Relaxed crystal structures

TlBa2CuO5 (P4/mmm), relaxed in r2SCAN:
{"group": "P4/mmm", "cell": {"a": 3.776, "c": 9.68}, "sites": [["Tl", "1a", 0, 0, 0], ["Ba", "2h", 0.5, 0.5, 0.2817], ["Cu", "1b", 0, 0, 0.5], ["O", "1c", 0.5, 0.5, 0], ["O", "2e", 0, 0.5, 0.5], ["O", "2g", 0, 0, 0.2117]]}

Li5CuTl2Pb (P3m1), no spin, relaxed in r2SCAN:
{"group": "P3m1", "cell": {"a": 4.676, "c": 8.616}, "sites": [["Tl", "1a", 0, 0, 0], ["Tl", "1b", "1/3", "2/3", 0.1627], ["Li", "1c", "2/3", "1/3", 0.2498], ["Li", "1a", 0, 0, 0.3719], ["Li", "1b", "1/3", "2/3", 0.4901], ["Pb", "1c", "2/3", "1/3", 0.5925], ["Cu", "1a", 0, 0, 0.6815], ["Li", "1b", "1/3", "2/3", 0.8002], ["Li", "1c", "2/3", "1/3", 0.9176]]}

Li5CuTl2Pb (Cmmm), relaxed in r2SCAN:
{"group": "Cmmm", "cell": {"a": 13.307, "b": 11.841, "c": 4.342}, "sites": [["Li", "2a", 0, 0, 0], ["Cu", "4i", 0, 0.3343, 0], ["Pb", "4g", 0.3536, 0, 0], ["Tl", "8p", 0.3486, 0.3276, 0], ["Li", "2c", 0.5, 0, 0.5], ["Li", "4j", 0, 0.1824, 0.5], ["Li", "4h", 0.1753, 0, 0.5], ["Li", "8q", 0.1675, 0.3352, 0.5]]}

Li6Tl2Pb (Cmmm), no spin, relaxed in r2SCAN:
{"group": "Cmmm", "cell": {"a": 13.776, "b": 13.726, "c": 3.764}, "sites": [["Li", "2a", 0, 0, 0], ["Li", "4i", 0, 0.3359, 0], ["Pb", "4g", 0.3404, 0, 0], ["Tl", "8p", 0.3449, 0.3326, 0], ["Li", "2c", 0.5, 0, 0.5], ["Li", "4j", 0, 0.1654, 0.5], ["Li", "4h", 0.1731, 0, 0.5], ["Li", "8q", 0.1764, 0.333, 0.5]]}

La2CuAlO5 (P-6m2), relaxed in PBE:
{"group": "P-6m2", "cell": {"a": 3.817, "c": 11.289}, "sites": [["Cu", "1e", "2/3", "1/3", 0], ["O", "2i", "2/3", "1/3", 0.1609], ["La", "2g", 0, 0, 0.2535], ["O", "2h", "1/3", "2/3", 0.344], ["Al", "1d", "1/3", "2/3", 0.5], ["O", "1b", 0, 0, 0.5]]}

Lu2CuAlO5 (P-6m2), relaxed in r2SCAN:
{"group": "P-6m2", "cell": {"a": 3.396, "c": 11.416}, "sites": [["Cu", "1e", "2/3", "1/3", 0], ["O", "2i", "2/3", "1/3", 0.1591], ["Lu", "2g", 0, 0, 0.2507], ["O", "2h", "1/3", "2/3", 0.3411], ["Al", "1d", "1/3", "2/3", 0.5], ["O", "1b", 0, 0, 0.5]]}

LiCa2CuPb5 (P4/mmm), relaxed in PBE:
{"group": "P4/mmm", "cell": {"a": 7.147, "c": 5.08}, "sites": [["Cu", "1a", 0, 0, 0], ["Pb", "1b", 0, 0, 0.5], ["Pb", "4j", 0.2723, 0.2723, 0], ["Ca", "2e", 0, 0.5, 0.5], ["Li", "1d", 0.5, 0.5, 0.5]]}

Lu2CuMnO5 (Pmn21), relaxed in r2SCAN:
{"group": "Pmn2_1", "cell": {"a": 3.462, "b": 11.329, "c": 5.983}, "sites": [["Mn", "2a", 0, 1.001, 0.3333], ["O", "2a", 0, 0.0226, 0.0094], ["O", "2a", 0, 0.1661, 0.3589], ["O", "2a", 0, 0.8367, 0.3085], ["Lu", "2a", 0, 0.2335, 0.001], ["Lu", "2a", 0, 0.7304, 0.0036], ["O", "2a", 0, 0.3478, 0.6816], ["O", "2a", 0, 0.6672, 0.6543], ["Cu", "2a", 0, 0.5072, 0.6671]]}

Lu2CuFeO5 (Pmn21), relaxed in r2SCAN:
{"group": "Pmn2_1", "cell": {"a": 3.439, "b": 11.504, "c": 5.956}, "sites": [["Fe", "2a", 0, 0.0016, 0.3333], ["O", "2a", 0, 0.0182, 0.0086], ["O", "2a", 0, 0.1684, 0.3567], ["O", "2a", 0, 0.8339, 0.3158], ["Lu", "2a", 0, 0.2386, 0.003], ["Lu", "2a", 0, 0.7305, 0.0061], ["O", "2a", 0, 0.3488, 0.6832], ["O", "2a", 0, 0.6636, 0.6583], ["Cu", "2a", 0, 0.506, 0.67]]}

Lu2CuBeO5 (P4/nmm), relaxed in PBE:
{"group": "P4/nmm", "origin": 2, "cell": {"a": 6.632, "c": 4.839}, "sites": [["Be", "2a", 0.75, 0.25, 0], ["Cu", "2c", 0.25, 0.25, 0.0952], ["Lu", "4e", 0, 0, 0.5], ["O", "8i", 0.25, 0.9438, 0.212], ["O", "2c", 0.25, 0.25, 0.6488]]}
